Relaxed structures from a DFT study of HfF4 adsorbed on bare β-Mo2N(001)

They can include metastable forms and reference structures, such as a clean host or a free molecule. Learned potentials proposed many of the starting structures, and made any amorphous part.

A slab (F4HfMo64N32), relaxed in rev-vdW-DF2 with the first 48 atoms held:
101
Lattice="12.0456 0 0 0 12.0456 0 0 0 27.0702" pbc="T T F"
Mo 3.012 0 5.013
Mo 9.034 0 5.013
Mo 0 3.012 5.013
Mo 6.023 3.012 5.013
Mo 3.012 6.023 5.013
Mo 9.034 6.023 5.013
Mo 0 9.034 5.013
Mo 6.023 9.034 5.013
N 4.517 1.506 5.124
N 10.54 1.506 5.124
N 1.506 4.517 5.124
N 7.529 4.517 5.124
N 4.517 7.529 5.124
N 10.54 7.529 5.124
N 1.506 10.54 5.124
N 7.529 10.54 5.124
Mo 0 0 5.235
Mo 6.023 0 5.235
Mo 3.012 3.012 5.235
Mo 9.034 3.012 5.235
Mo 0 6.023 5.235
Mo 6.023 6.023 5.235
Mo 3.012 9.034 5.235
Mo 9.034 9.034 5.235
Mo 1.506 1.506 6.993
Mo 7.529 1.506 6.993
Mo 4.517 4.517 6.993
Mo 10.54 4.517 6.993
Mo 1.506 7.529 6.993
Mo 7.529 7.529 6.993
Mo 4.517 10.54 6.993
Mo 10.54 10.54 6.993
N 3.012 0 7.103
N 9.034 0 7.103
N 0 3.012 7.103
N 6.023 3.012 7.103
N 3.012 6.023 7.103
N 9.034 6.023 7.103
N 0 9.034 7.103
N 6.023 9.034 7.103
Mo 4.517 1.506 7.215
Mo 10.54 1.506 7.215
Mo 1.506 4.517 7.215
Mo 7.529 4.517 7.215
Mo 4.517 7.529 7.215
Mo 10.54 7.529 7.215
Mo 1.506 10.54 7.215
Mo 7.529 10.54 7.215
N 1.511 1.516 9.1
N 7.532 1.502 9.107
N 4.517 4.517 9.07
N 10.55 4.522 9.1
N 1.505 7.529 9.069
N 7.518 7.524 9.1
N 4.513 10.529 9.1
N 10.536 10.544 9.107
Mo 12.044 0.014 9.205
Mo 3.027 3.032 9.195
Mo 9.049 3.009 9.206
Mo 0.021 6.039 9.195
Mo 6.001 6.008 9.195
Mo 2.996 9.013 9.195
Mo 9.021 9.036 9.206
Mo 6.025 12.031 9.206
Mo 3.011 0 9.317
Mo 9.034 0 9.331
Mo 6.031 3.002 9.323
Mo 12.033 2.998 9.32
Mo 3.013 6.024 9.335
Mo 9.035 6.024 9.317
Mo 6.035 9.047 9.319
Mo 12.036 9.042 9.323
Mo 4.517 1.49 10.997
Mo 10.54 1.507 11.001
Mo 7.546 4.517 10.996
Mo 10.524 7.528 10.998
Mo 7.527 10.539 11.001
Mo 1.507 10.556 10.996
Mo 1.478 1.445 11.091
Mo 7.51 1.523 11.097
Mo 1.509 4.52 11.077
Mo 4.495 4.54 11.143
Mo 10.48 4.489 11.091
Mo 1.528 7.506 11.142
Mo 4.514 7.526 11.078
Mo 7.589 7.555 11.091
Mo 10.557 10.522 11.097
Mo 4.544 10.601 11.091
N 3.014 2.942 11.311
N 6.093 6.021 11.311
N 11.976 6.024 11.311
N 3.01 9.104 11.31
N 6.049 0.01 11.408
N 9.024 2.985 11.408
N 9.043 9.06 11.407
N 12.019 12.036 11.408
Hf 3.011 6.023 13.113
F 1.576 4.588 13.292
F 4.448 4.586 13.336
F 1.575 7.458 13.336
F 4.445 7.458 13.292

A slab (F4HfMo64N32), relaxed in vdW-DF2 with the first 48 atoms held:
101
Lattice="12.3616 0 0 0 12.3616 0 0 0 27.7803" pbc="T T F"
Mo 3.091 0 5.144
Mo 9.271 0 5.144
Mo 0 3.091 5.144
Mo 6.181 3.091 5.144
Mo 3.091 6.181 5.144
Mo 9.271 6.181 5.144
Mo 0 9.271 5.144
Mo 6.181 9.271 5.144
N 4.635 1.545 5.259
N 10.817 1.545 5.259
N 1.545 4.635 5.259
N 7.726 4.635 5.259
N 4.635 7.726 5.259
N 10.817 7.726 5.259
N 1.545 10.817 5.259
N 7.726 10.817 5.259
Mo 0 0 5.372
Mo 6.181 0 5.372
Mo 3.091 3.091 5.372
Mo 9.271 3.091 5.372
Mo 0 6.181 5.372
Mo 6.181 6.181 5.372
Mo 3.091 9.271 5.372
Mo 9.271 9.271 5.372
Mo 1.545 1.545 7.177
Mo 7.726 1.545 7.177
Mo 4.635 4.635 7.177
Mo 10.817 4.635 7.177
Mo 1.545 7.726 7.177
Mo 7.726 7.726 7.177
Mo 4.635 10.817 7.177
Mo 10.817 10.817 7.177
N 3.091 0 7.29
N 9.271 0 7.29
N 0 3.091 7.29
N 6.181 3.091 7.29
N 3.091 6.181 7.29
N 9.271 6.181 7.29
N 0 9.271 7.29
N 6.181 9.271 7.29
Mo 4.635 1.545 7.404
Mo 10.817 1.545 7.404
Mo 1.545 4.635 7.404
Mo 7.726 4.635 7.404
Mo 4.635 7.726 7.404
Mo 10.817 7.726 7.404
Mo 1.545 10.817 7.404
Mo 7.726 10.817 7.404
N 4.637 4.634 9.314
N 1.544 7.728 9.313
N 7.731 1.541 9.366
N 1.555 1.562 9.355
Mo 3.114 3.12 9.446
N 10.834 4.646 9.355
Mo 0.03 6.206 9.447
Mo 6.149 6.157 9.447
N 7.709 7.716 9.355
Mo 3.068 9.241 9.446
N 4.627 10.799 9.355
N 10.812 10.821 9.366
Mo 0.001 0.018 9.459
Mo 9.29 3.09 9.459
Mo 9.253 9.27 9.459
Mo 6.181 12.343 9.46
Mo 3.09 0 9.604
Mo 9.271 0 9.623
Mo 6.192 3.077 9.613
Mo 12.331 3.06 9.609
Mo 3.092 6.182 9.615
Mo 9.272 6.182 9.603
Mo 6.211 9.301 9.608
Mo 12.348 9.283 9.613
Mo 4.625 1.534 11.304
Mo 10.815 1.545 11.311
Mo 7.739 4.646 11.302
Mo 10.805 7.715 11.304
Mo 1.557 10.829 11.303
Mo 7.727 10.817 11.311
Mo 1.492 1.462 11.4
Mo 7.698 1.57 11.41
Mo 1.546 4.636 11.384
Mo 10.735 4.582 11.4
Mo 4.602 4.672 11.45
Mo 1.579 7.69 11.448
Mo 4.635 7.727 11.385
Mo 7.808 7.778 11.4
Mo 10.843 10.791 11.41
Mo 4.688 10.9 11.4
N 3.087 3.006 11.599
N 6.266 6.185 11.601
N 12.276 6.176 11.601
N 3.095 9.355 11.598
N 6.218 0.021 11.728
N 9.25 3.053 11.726
N 9.292 9.309 11.725
N 12.325 12.341 11.728
Hf 3.09 6.181 13.509
F 1.635 4.725 13.679
F 4.552 4.72 13.701
F 1.628 7.64 13.701
F 4.543 7.637 13.679
